Relaxed crystal structures

Rh2PdSi (Pnma), relaxed in r2SCAN:
{"group": "Pnma", "cell": {"a": 5.393, "b": 7.75, "c": 5.248}, "sites": [["Rh", "8d", 0.1802, 0.0213, 0.3184], ["Pd", "4c", 0.0011, 0.25, 0.9577], ["Si", "4c", 0.9432, 0.25, 0.483]]}

ThPt4Si (P6/mmm), relaxed in PBEsol:
{"group": "P6/mmm", "cell": {"a": 5.453, "c": 8.202}, "sites": [["Th", "1a", 0, 0, 0], ["Th", "1b", 0, 0, 0.5], ["Pt", "2c", "1/3", "2/3", 0], ["Pt", "6i", 0.5, 0, 0.2764], ["Si", "2d", "1/3", "2/3", 0.5]]}

Pt4ZnSi3 (R3), relaxed in PBEsol:
{"group": "R3", "cell": {"a": 6.874, "c": 8.316}, "sites": [["Pt", "3a", 0, 0, 0.14], ["Pt", "9b", 0.3945, 0.4465, 0.2304], ["Zn", "3a", 0, 0, 0.7954], ["Si", "9b", 0.9561, 0.2359, 0.3459]]}

Pt4ZnSi3 (Pm), relaxed in r2SCAN:
{"group": "Pm", "cell": {"a": 5.585, "b": 3.512, "c": 6.149, "beta": 90.18}, "sites": [["Pt", "1a", 0.995, 0, 0.192], ["Pt", "1a", 0.5036, 0, 0.2747], ["Pt", "1b", -0.0072, 0.5, 0.8138], ["Pt", "1b", 0.5117, 0.5, 0.6891], ["Zn", "1a", 0.1901, 0, 0.5745], ["Si", "1a", 0.6873, 0, 0.9089], ["Si", "1b", 0.8372, 0.5, 0.4269], ["Si", "1b", 0.3189, 0.5, 0.0643]]}

Pt4ZnSi3 (Pmn21), relaxed in PBEsol:
{"group": "Pmn2_1", "cell": {"a": 6.983, "b": 6.129, "c": 5.549}, "sites": [["Pt", "2a", 0, 0.9364, 0.995], ["Pt", "2a", 0, 0.0332, 0.5014], ["Pt", "4b", 0.2599, 0.5627, -0.0034], ["Zn", "2a", 0, 0.3231, 0.1704], ["Si", "2a", 0, 0.6618, 0.6861], ["Si", "4b", 0.2464, 0.1799, 0.8231]]}

Rh8Zn3Si5 (R3), relaxed in r2SCAN:
{"group": "R3", "cell": {"a": 6.699, "c": 16.338}, "sites": [["Rh", "3a", 0, 0, 0.0685], ["Rh", "3a", 0, 0, 0.5893], ["Rh", "9b", 0.6296, 0.558, 0.1477], ["Rh", "9b", 0.6417, 0.5678, 0.6565], ["Si", "3a", 0, 0, 0.4366], ["Si", "3a", 0, 0, 0.9221], ["Zn", "9b", 0.0411, 0.7837, 0.2], ["Si", "9b", 0.0456, 0.7728, 0.7017]]}

Rh8Zn3Si5 (Pm), relaxed in r2SCAN:
{"group": "Pm", "cell": {"a": 5.855, "b": 5.862, "c": 6.464, "beta": 90.26}, "sites": [["Rh", "1a", 0.003, 0, 0.195], ["Rh", "1b", 0.0145, 0.5, 0.2196], ["Rh", "1a", 0.5403, 0, 0.2906], ["Rh", "1b", 0.5326, 0.5, 0.3042], ["Rh", "2c", 0.987, 0.2562, 0.7864], ["Rh", "2c", 0.5179, 0.2574, 0.6965], ["Zn", "1a", 0.2118, 0, 0.5401], ["Si", "1b", 0.2127, 0.5, 0.5559], ["Si", "1a", 0.6991, 0, 0.9446], ["Si", "1b", 0.7058, 0.5, 0.9536], ["Si", "2c", 0.821, 0.2446, 0.4434], ["Zn", "2c", 0.3152, 0.2506, 0.0425]]}

Pt8Zn3Si5 (Pm), relaxed in r2SCAN:
{"group": "Pm", "cell": {"a": 5.579, "b": 6.993, "c": 6.222, "beta": 90.37}, "sites": [["Pt", "1a", 0.003, 0, 0.195], ["Pt", "1b", 0.0083, 0.5, 0.2134], ["Pt", "1a", 0.5308, 0, 0.3061], ["Pt", "1b", 0.5251, 0.5, 0.3136], ["Pt", "2c", 0.996, 0.2693, 0.7902], ["Pt", "2c", 0.5143, 0.2601, 0.7024], ["Zn", "1a", 0.198, 0, 0.5812], ["Si", "1b", 0.2016, 0.5, 0.5719], ["Si", "1a", 0.6843, 0, 0.9236], ["Si", "1b", 0.6831, 0.5, 0.9426], ["Si", "2c", 0.8293, 0.2449, 0.424], ["Zn", "2c", 0.3194, 0.2473, 0.0774]]}

Pd4CdSi3 (Pmn21), relaxed in r2SCAN:
{"group": "Pmn2_1", "cell": {"a": 6.566, "b": 6.538, "c": 5.816}, "sites": [["Pd", "2a", 0, 0.9168, 0.995], ["Pd", "2a", 0, 0.0189, 0.5311], ["Pd", "4b", 0.247, 0.5583, 1.0044], ["Cd", "2a", 0, 0.2835, 0.1911], ["Si", "2a", 0, 0.6623, 0.683], ["Si", "4b", 0.2554, 0.1889, 0.8124]]}

Rh8ZnSi3 (Pm), relaxed in r2SCAN:
{"group": "Pm", "cell": {"a": 5.308, "b": 3.973, "c": 7.506, "beta": 89.89}, "sites": [["Rh", "1a", 0.03, 0, 0.715], ["Rh", "1a", 0.5241, 0, 0.8028], ["Rh", "1b", 0.9705, 0.5, 0.3105], ["Rh", "1b", 0.468, 0.5, 0.2307], ["Rh", "1a", 0.1796, 0, 0.0804], ["Rh", "1a", 0.6638, 0, 0.4542], ["Rh", "1b", 0.8516, 0.5, 0.9323], ["Rh", "1b", 0.3331, 0.5, 0.5858], ["Zn", "1a", 0.7087, 0, 0.1171], ["Si", "1a", 0.2174, 0, 0.403], ["Si", "1b", 0.3119, 0.5, 0.9217], ["Si", "1b", 0.7918, 0.5, 0.6156]]}

Rh4Pd6ZnSi5 (Pm), relaxed in r2SCAN:
{"group": "Pm", "cell": {"a": 5.682, "b": 3.881, "c": 10.139, "beta": 94.07}, "sites": [["Pd", "1a", 0, 0, 0.5], ["Pd", "1a", 0.5915, 0, -0.0149], ["Pd", "1a", 0.1967, 0, 0.2382], ["Pd", "1a", 0.9403, 0, 0.7895], ["Pd", "1a", 0.4195, 0, 0.7011], ["Pd", "1a", 0.7051, 0, 0.2675], ["Si", "1a", 0.1495, 0, 0.0029], ["Si", "1a", 0.5724, 0, 0.4862], ["Rh", "1b", 0.3382, 0.5, 0.4383], ["Rh", "1b", 0.7327, 0.5, 0.6185], ["Rh", "1b", 0.267, 0.5, 0.8808], ["Rh", "1b", 0.9321, 0.5, 0.0757], ["Zn", "1b", 0.4608, 0.5, 0.1469], ["Si", "1b", 0.6751, 0.5, 0.8463], ["Si", "1b", 0.1471, 0.5, 0.6479], ["Si", "1b", 0.9724, 0.5, 0.3133]]}

Rh4Pd6CdSi5 (Pm), relaxed in r2SCAN:
{"group": "Pm", "cell": {"a": 5.866, "b": 3.888, "c": 10.096, "beta": 95.12}, "sites": [["Pd", "1a", 0, 0, 0.5], ["Pd", "1a", 0.6143, 0, 0.9706], ["Pd", "1a", 0.2055, 0, 0.2417], ["Pd", "1a", 0.955, 0, 0.7842], ["Pd", "1a", 0.4204, 0, 0.6891], ["Pd", "1a", 0.7358, 0, 0.2645], ["Si", "1a", 0.163, 0, -0.0025], ["Si", "1a", 0.5779, 0, 0.4773], ["Rh", "1b", 0.3358, 0.5, 0.4464], ["Rh", "1b", 0.738, 0.5, 0.613], ["Rh", "1b", 0.2802, 0.5, 0.8752], ["Rh", "1b", 0.9533, 0.5, 0.0685], ["Cd", "1b", 0.4752, 0.5, 0.1468], ["Si", "1b", 0.6767, 0.5, 0.8363], ["Si", "1b", 0.1425, 0.5, 0.6475], ["Si", "1b", 0.989, 0.5, 0.3091]]}

Rh4Pd6CdSi5 (Pm), relaxed in PBEsol:
{"group": "Pm", "cell": {"a": 5.552, "b": 3.927, "c": 10.285, "beta": 94.21}, "sites": [["Pd", "1a", 0, 0, 0.5], ["Pd", "1a", 0.5833, 0, 0.9711], ["Pd", "1a", 0.1579, 0, 0.2317], ["Pd", "1a", 0.9265, 0, 0.7763], ["Pd", "1a", 0.4101, 0, 0.6999], ["Pd", "1a", 0.6811, 0, 0.2772], ["Si", "1a", 0.1244, 0, 0.992], ["Si", "1a", 0.5524, 0, 0.4883], ["Rh", "1b", 0.3277, 0.5, 0.423], ["Rh", "1b", 0.7162, 0.5, 0.6122], ["Rh", "1b", 0.2489, 0.5, 0.8698], ["Rh", "1b", 0.9193, 0.5, 0.0665], ["Cd", "1b", 0.4416, 0.5, 0.1398], ["Si", "1b", 0.6715, 0.5, 0.8407], ["Si", "1b", 0.1431, 0.5, 0.6374], ["Si", "1b", 0.9459, 0.5, 0.3056]]}

Rh8ZnGeSi2 (Pm), relaxed in r2SCAN:
{"group": "Pm", "cell": {"a": 5.315, "b": 3.997, "c": 7.564, "beta": 89.82}, "sites": [["Rh", "1a", 0.03, 0, 0.715], ["Rh", "1a", 0.5277, 0, 0.7997], ["Rh", "1b", 0.9688, 0.5, 0.3123], ["Rh", "1b", 0.4692, 0.5, 0.2373], ["Rh", "1a", 0.1761, 0, 0.0891], ["Rh", "1a", 0.6653, 0, 0.4549], ["Rh", "1b", 0.8445, 0.5, 0.9325], ["Rh", "1b", 0.3335, 0.5, 0.5831], ["Zn", "1a", 0.7051, 0, 0.1176], ["Si", "1a", 0.2166, 0, 0.406], ["Ge", "1b", 0.3132, 0.5, 0.923], ["Si", "1b", 0.7925, 0.5, 0.6164]]}
